Relaxed surfaces of NiCo4Ga5 (P4/m)

Miller indices refer to the conventional cell with roughly a = 6.4 Å, c = 2.9 Å. A slab's termination, or an adsorbate's site, needn't be the most stable one. Unless it was free, the lattice is the bulk crystal's, which may come from another functional.

A (210) slab (32 Co, 40 Ga and 8 Ni atoms), relaxed in r2SCAN with the first 30 atoms held:
80
Lattice="5.6255 0 0 0 14.4713 0 0 0 25.2928" pbc="T T F"
Co 0 4.593 10.5
Co 2.813 4.593 10.5
Ga 1.406 2.59 10.742
Ga 4.219 2.59 10.742
Co 0 0.596 11.1
Co 2.813 0.596 11.1
Ga 1.406 13.024 11.351
Ga 4.219 13.024 11.351
Co 0 10.981 11.603
Co 2.813 10.981 11.603
Ga 1.406 8.987 11.961
Ga 4.219 8.987 11.961
Co 0 6.984 12.202
Co 2.813 6.984 12.202
Ga 1.406 4.951 12.494
Ga 4.219 4.951 12.494
Ni 0 2.894 12.799
Ni 2.813 2.894 12.799
Ga 1.406 0.838 13.103
Ga 4.219 0.838 13.103
Co 0 13.276 13.395
Co 2.813 13.276 13.395
Ga 1.406 11.273 13.636
Ga 4.219 11.273 13.636
Co 0 9.279 13.994
Co 2.813 9.279 13.994
Ga 1.406 7.236 14.246
Ga 4.219 7.236 14.246
Co 0 5.192 14.497
Co 2.813 5.192 14.497
Ga 1.406 12.201 7.189
Ga 4.219 12.201 7.189
Ni 0 14.145 7.23
Ni 2.813 14.145 7.23
Ga 1.406 8.268 7.731
Ga 4.219 8.268 7.731
Co 0 10.258 7.671
Co 2.813 10.258 7.671
Co 0 6.332 8.226
Co 2.813 6.332 8.226
Ga 1.406 4.313 8.34
Ga 4.219 4.313 8.34
Co 0 2.331 8.716
Co 2.813 2.331 8.716
Ga 1.406 0.345 9.034
Ga 4.219 0.345 9.034
Co 0 12.738 9.359
Co 2.813 12.738 9.359
Ga 1.406 10.702 9.602
Ga 4.219 10.702 9.602
Ni 0 8.658 9.956
Ni 2.813 8.658 9.956
Ga 1.406 6.603 10.193
Ga 4.219 6.603 10.193
Ga 1.406 3.198 14.867
Ga 4.219 3.198 14.867
Co 0 1.202 15.049
Co 2.813 1.202 15.049
Ga 1.406 13.66 15.399
Ga 4.219 13.66 15.399
Ni 0 11.609 15.64
Ni 2.813 11.609 15.64
Ga 1.406 9.559 15.97
Ga 4.219 9.559 15.97
Co 0 7.45 16.292
Co 2.813 7.45 16.292
Ga 1.406 5.441 16.662
Ga 4.219 5.441 16.662
Co 0 3.44 16.864
Co 2.813 3.44 16.864
Ga 1.406 1.467 17.253
Ga 4.219 1.467 17.253
Co 0 13.919 17.365
Co 2.813 13.919 17.365
Co 0 9.996 17.913
Co 2.813 9.996 17.913
Ga 1.406 11.984 17.866
Ga 4.219 11.984 17.866
Ga 1.406 8.057 18.237
Ga 4.219 8.057 18.237

A (210) slab (32 Co, 40 Ga and 8 Ni atoms), relaxed in r2SCAN with the first 30 atoms held:
80
Lattice="5.6255 0 0 0 14.4713 0 0 0 25.597" pbc="T T F"
Co 0 4.593 10.805
Co 2.813 4.593 10.805
Ga 1.406 2.59 11.046
Ga 4.219 2.59 11.046
Co 0 0.596 11.404
Co 2.813 0.596 11.404
Ga 1.406 13.024 11.656
Ga 4.219 13.024 11.656
Co 0 10.981 11.907
Co 2.813 10.981 11.907
Ga 1.406 8.987 12.265
Ga 4.219 8.987 12.265
Co 0 6.984 12.507
Co 2.813 6.984 12.507
Ga 1.406 4.951 12.799
Ga 4.219 4.951 12.799
Ni 0 2.894 13.103
Ni 2.813 2.894 13.103
Ga 1.406 0.838 13.407
Ga 4.219 0.838 13.407
Co 0 13.276 13.699
Co 2.813 13.276 13.699
Ga 1.406 11.273 13.94
Ga 4.219 11.273 13.94
Co 0 9.279 14.298
Co 2.813 9.279 14.298
Ga 1.406 7.236 14.55
Ga 4.219 7.236 14.55
Co 0 5.192 14.801
Co 2.813 5.192 14.801
Ga 4.219 1.707 7.127
Ga 1.406 12.273 7.519
Ga 4.219 12.276 7.488
Ni 2.843 14.258 7.517
Ni 5.595 14.258 7.517
Ga 1.406 8.314 8.027
Ga 4.219 8.306 8.028
Co 2.816 10.308 7.96
Co 5.622 10.308 7.96
Co 0.003 6.366 8.525
Co 2.81 6.366 8.525
Ga 1.406 4.331 8.635
Ga 4.219 4.344 8.644
Co 0.007 2.338 9.006
Co 2.806 2.338 9.006
Ga 1.406 0.346 9.327
Ga 4.219 0.276 9.441
Co 0.009 12.731 9.663
Co 2.804 12.731 9.663
Ga 1.406 10.696 9.902
Ga 4.219 10.706 9.902
Ni 2.815 8.663 10.257
Ni 5.624 8.663 10.257
Ga 1.406 6.612 10.496
Ga 4.219 6.614 10.497
Ga 1.406 3.204 15.178
Ga 4.219 3.207 15.179
Co 0 1.201 15.352
Co 2.813 1.201 15.352
Ga 1.406 13.654 15.702
Ga 4.219 13.658 15.704
Ni 2.816 11.602 15.94
Ni 5.622 11.602 15.94
Ga 1.406 9.569 16.252
Ga 4.219 9.477 16.354
Co 2.813 7.476 16.577
Co 5.625 7.476 16.577
Ga 1.406 5.476 16.974
Ga 4.219 5.492 16.971
Co 2.815 3.473 17.167
Co 5.623 3.473 17.167
Ga 1.406 1.494 17.548
Ga 4.219 1.493 17.552
Co 0 13.944 17.662
Co 2.813 13.944 17.662
Co 0 10.036 18.205
Co 2.812 10.036 18.205
Ga 1.406 12.012 18.181
Ga 4.219 12.018 18.171
Ga 1.406 8.057 18.441

A (100) slab (32 Co, 40 Ga and 8 Ni atoms), relaxed in r2SCAN:
80
Lattice="5.6255 0 0 0 12.9435 0 0 0 26.9635" pbc="T T F"
Ni 0 0.151 7.288
Ni 2.813 0.151 7.288
Ga 1.406 2.077 7.571
Ga 4.219 2.077 7.571
Ga 1.406 8.629 7.684
Ga 4.219 8.629 7.684
Co 0 10.458 8.333
Co 2.813 10.458 8.333
Co 0 3.881 8.383
Co 2.813 3.881 8.383
Ga 1.406 5.809 8.808
Ga 4.219 5.809 8.808
Ga 1.406 12.306 9.028
Ga 4.219 12.306 9.028
Co 0 7.728 9.491
Co 2.813 7.728 9.491
Co 0 1.313 9.66
Co 2.813 1.313 9.66
Ga 1.406 9.718 10.232
Ga 4.219 9.718 10.232
Ga 1.406 3.244 10.275
Ga 4.219 3.244 10.275
Co 0 5.189 10.919
Co 2.813 5.189 10.919
Co 0 11.649 10.987
Co 2.813 11.649 10.987
Ga 1.406 7.12 11.438
Ga 4.219 7.12 11.438
Ga 1.406 0.647 11.559
Ga 4.219 0.647 11.559
Co 0 2.554 12.229
Co 2.813 2.554 12.229
Co 0 9.018 12.162
Co 2.813 9.018 12.162
Ga 1.406 4.512 12.81
Ga 4.219 4.512 12.81
Ga 1.406 10.963 12.86
Ga 4.219 10.963 12.86
Ni 0 6.491 13.431
Ni 2.813 6.491 13.431
Ni 0 12.924 13.533
Ni 2.813 12.924 13.533
Ga 1.406 8.453 14.104
Ga 4.219 8.453 14.104
Ga 1.406 1.96 14.154
Ga 4.219 1.96 14.154
Co 0 3.918 14.735
Co 2.813 3.918 14.735
Co 0 10.398 14.801
Co 2.813 10.398 14.801
Ga 1.406 5.825 15.404
Ga 4.219 5.825 15.404
Ga 1.406 12.295 15.526
Ga 4.219 12.295 15.526
Co 0 1.283 16.045
Co 2.813 1.283 16.045
Co 0 7.766 15.976
Co 2.813 7.766 15.976
Ga 1.406 3.228 16.689
Ga 4.219 3.228 16.689
Ga 1.406 9.697 16.732
Ga 4.219 9.697 16.732
Co 0 5.158 17.304
Co 2.813 5.158 17.304
Co 0 11.688 17.472
Co 2.813 11.688 17.472
Ga 1.406 7.109 17.935
Ga 4.219 7.109 17.935
Ga 1.406 0.663 18.156
Ga 4.219 0.663 18.156
Co 0 2.591 18.581
Co 2.813 2.591 18.581
Co 0 8.958 18.63
Co 2.813 8.958 18.63
Ga 1.406 10.786 19.279
Ga 4.219 10.786 19.279
Ga 1.406 4.395 19.392
Ga 4.219 4.395 19.392
Ni 0 6.321 19.675
Ni 2.813 6.321 19.675

A (201) slab (24 Co, 30 Ga and 6 Ni atoms, net moment 2.4 μB), relaxed in r2SCAN with the first 22 atoms held:
60
Lattice="6.4717 0 0 0 8.5749 0 0 0 26.5226" pbc="T T F"
Ni 0 5.536 11.021
Ga 0.648 3.122 11.256
Co 1.296 0.728 11.473
Ga 1.975 6.947 11.658
Co 2.547 4.558 11.871
Ga 3.236 2.171 12.083
Co 3.925 8.359 12.294
Ga 4.496 5.97 12.507
Co 5.176 3.613 12.692
Ga 5.824 1.22 12.91
Ni 0 7.381 13.144
Ga 0.648 4.967 13.379
Co 1.296 2.574 13.596
Ga 1.975 0.217 13.781
Co 2.547 6.403 13.994
Ga 3.236 4.016 14.205
Co 3.925 1.629 14.417
Ga 4.496 7.815 14.63
Co 5.176 5.459 14.815
Ga 5.824 3.065 15.032
Ni 0 0.651 15.267
Ga 0.648 6.813 15.501
Ga 0.695 7.967 7.085
Ga 1.982 3.143 7.351
Co 1.424 5.526 7.375
Co 2.622 0.804 7.734
Ga 3.321 7.039 7.693
Ga 4.575 2.245 8.096
Co 3.864 4.617 8.075
Ga 5.785 6.072 8.517
Co 5.139 8.466 8.471
Ni 6.439 3.736 8.857
Ga 0.609 1.304 8.998
Co 1.262 7.445 9.414
Ga 1.969 5.081 9.603
Co 2.531 2.691 9.78
Ga 3.233 0.306 9.98
Co 3.933 6.497 10.177
Ga 4.501 4.102 10.366
Co 5.194 1.774 10.557
Ga 5.811 7.949 10.763
Co 1.306 4.402 15.698
Ga 1.953 2.071 15.927
Co 2.535 8.256 16.116
Ga 3.226 5.874 16.337
Co 3.893 3.473 16.518
Ga 4.525 1.117 16.683
Co 5.201 7.332 16.893
Ga 5.816 4.917 17.077
Ni 0.05 2.464 17.476
Ga 0.705 0.099 17.789
Co 1.328 6.262 17.825
Co 2.645 1.547 18.207
Ga 1.974 3.928 18.227
Co 3.926 5.371 18.59
Ga 3.16 7.698 18.577
Co 5.069 0.621 18.913
Ga 4.512 2.999 19.03
Ni 6.348 4.495 19.239
Ga 5.817 6.8 19.284
